Relaxed crystal structures

BeZnSi2As4 (I-4), relaxed in r2SCAN:
{"group": "I-4", "cell": {"a": 5.464, "c": 10.814}, "sites": [["Be", "2a", 0, 0, 0], ["Zn", "2c", 0, 0.5, 0.25], ["Si", "2b", 0, 0, 0.5], ["Si", "2d", 0, 0.5, 0.75], ["As", "8g", 0.2374, 0.248, 0.8802]]}

Cu2ZnSiS4 (Pmn21), relaxed in r2SCAN:
{"group": "Pmn2_1", "cell": {"a": 7.311, "b": 6.41, "c": 6.116}, "sites": [["Cu", "4b", 0.248, 0.1717, 0], ["Zn", "2a", 0, 0.3483, 0.4908], ["Si", "2a", 0, 0.6702, 0.9897], ["S", "2a", 0, 0.3553, 0.8738], ["S", "2a", 0, 0.6804, 0.3405], ["S", "4b", 0.2371, 0.8341, 0.8712]]}

Na2ZnSiO4 (Pc), relaxed in r2SCAN:
{"group": "Pc", "cell": {"a": 5.234, "b": 5.447, "c": 8.751, "beta": 126.93}, "sites": [["Na", "2a", 0, 0.1836, 0], ["Na", "2a", 0.2597, 0.3223, 0.7552], ["Zn", "2a", 0.496, 0.188, 0.5058], ["Si", "2a", 0.7392, 0.3128, 0.2532], ["O", "2a", 0.0711, 0.2092, 0.4471], ["O", "2a", 0.4563, 0.2896, 0.28], ["O", "2a", 0.6291, 0.1584, 0.0613], ["O", "2a", 0.7904, 0.3976, 0.7258]]}

Hg2CdZnS4 (I-42m), relaxed in r2SCAN:
{"group": "I-42m", "cell": {"a": 5.783, "c": 11.514}, "sites": [["Hg", "4d", 0, 0.5, 0.25], ["Cd", "2a", 0, 0, 0], ["Zn", "2b", 0, 0, 0.5], ["S", "8i", 0.2349, 0.2349, 0.3835]]}

ZnBeSi2N4 (I-4), relaxed in r2SCAN:
{"group": "I-4", "cell": {"a": 4.24, "c": 8.256}, "sites": [["Zn", "2a", 0, 0, 0], ["Be", "2c", 0, 0.5, 0.25], ["Si", "2b", 0, 0, 0.5], ["Si", "2d", 0, 0.5, 0.75], ["N", "8g", 0.219, 0.2311, 0.6336]]}

Mg2CdZnO4 (I-42m), relaxed in r2SCAN:
{"group": "I-42m", "cell": {"a": 4.707, "c": 9.241}, "sites": [["Mg", "4d", 0, 0.5, 0.25], ["Cd", "2a", 0, 0, 0], ["Zn", "2b", 0, 0, 0.5], ["O", "8i", 0.2304, 0.2304, 0.3649]]}

Cd3ZnS4 (I-42m), relaxed in r2SCAN:
{"group": "I-42m", "cell": {"a": 5.757, "c": 11.473}, "sites": [["Cd", "4d", 0, 0.5, 0.25], ["Cd", "2a", 0, 0, 0], ["Zn", "2b", 0, 0, 0.5], ["S", "8i", 0.2348, 0.2348, 0.3816]]}

Li2ZnGeO4 (Pc), relaxed in r2SCAN:
{"group": "Pc", "cell": {"a": 5.028, "b": 5.421, "c": 8.069, "beta": 128.33}, "sites": [["Li", "2a", 0, 0.164, 0], ["Li", "2a", 0.2512, 0.3282, 0.7515], ["Zn", "2a", 0.7462, 0.3343, 0.2477], ["Ge", "2a", 0.4946, 0.1682, 0.5003], ["O", "2a", 0.1436, 0.1751, 0.4997], ["O", "2a", 0.3778, 0.3221, 0.2711], ["O", "2a", 0.6083, 0.1386, 0.0005], ["O", "2a", 0.8375, 0.3211, 0.7289]]}

Cu2ZnGeS4 (Pmn21), relaxed in r2SCAN:
{"group": "Pmn2_1", "cell": {"a": 7.414, "b": 6.482, "c": 6.17}, "sites": [["Cu", "4b", 0.2492, 0.17, 0], ["Zn", "2a", 0, 0.3437, 0.4924], ["Ge", "2a", 0, 0.6672, 0.9924], ["S", "2a", 0, 0.341, 0.8723], ["S", "2a", 0, 0.678, 0.3571], ["S", "4b", 0.2441, 0.8379, 0.8686]]}

Na2ZnGeO4 (Pc), relaxed in r2SCAN:
{"group": "Pc", "cell": {"a": 5.314, "b": 5.573, "c": 8.9, "beta": 126.57}, "sites": [["Na", "2a", 0, 0.1793, 0], ["Na", "2a", 0.2526, 0.3197, 0.7552], ["Zn", "2a", 0.5157, 0.1864, 0.5054], ["Ge", "2a", 0.7675, 0.3157, 0.2527], ["O", "2a", 0.1222, 0.2939, 0.2784], ["O", "2a", 0.4788, 0.1544, 0.0501], ["O", "2a", 0.658, 0.3795, 0.7268], ["O", "2a", 0.8331, 0.206, 0.4584]]}

Li2ZnSnS4 (Pc), relaxed in r2SCAN:
{"group": "Pc", "cell": {"a": 6.393, "b": 6.734, "c": 10.211, "beta": 128.72}, "sites": [["Li", "2a", 0, 0.1633, 0], ["Li", "2a", 0.253, 0.3346, 0.7535], ["Zn", "2a", 0.7475, 0.3263, 0.2506], ["Sn", "2a", 0.4989, 0.1724, 0.5024], ["S", "2a", 0.116, 0.1799, 0.4964], ["S", "2a", 0.3832, 0.3271, 0.2529], ["S", "2a", 0.6262, 0.1657, 0.0087], ["S", "2a", 0.866, 0.3446, 0.7487]]}

K2ZnSnTe4 (I-42m), relaxed in r2SCAN:
{"group": "I-42m", "cell": {"a": 8.689, "c": 7.157}, "sites": [["K", "4c", 0, 0.5, 0], ["Zn", "2a", 0, 0, 0], ["Sn", "2b", 0, 0, 0.5], ["Te", "8i", 0.1693, 0.1693, 0.2435]]}

Cu2ZnSnS4 (Pc), relaxed in r2SCAN:
{"group": "Pc", "cell": {"a": 6.301, "b": 6.6, "c": 9.902, "beta": 129.58}, "sites": [["Cu", "2a", 0, 0.1651, 0], ["Cu", "2a", 0.2489, 0.335, 0.7485], ["Zn", "2a", 0.7538, 0.332, 0.2498], ["Sn", "2a", 0.5036, 0.1673, 0.4997], ["S", "2a", 0.1198, 0.166, 0.5035], ["S", "2a", 0.3696, 0.3394, 0.2382], ["S", "2a", 0.6326, 0.1788, -0.0041], ["S", "2a", 0.8985, 0.3369, 0.7616]]}
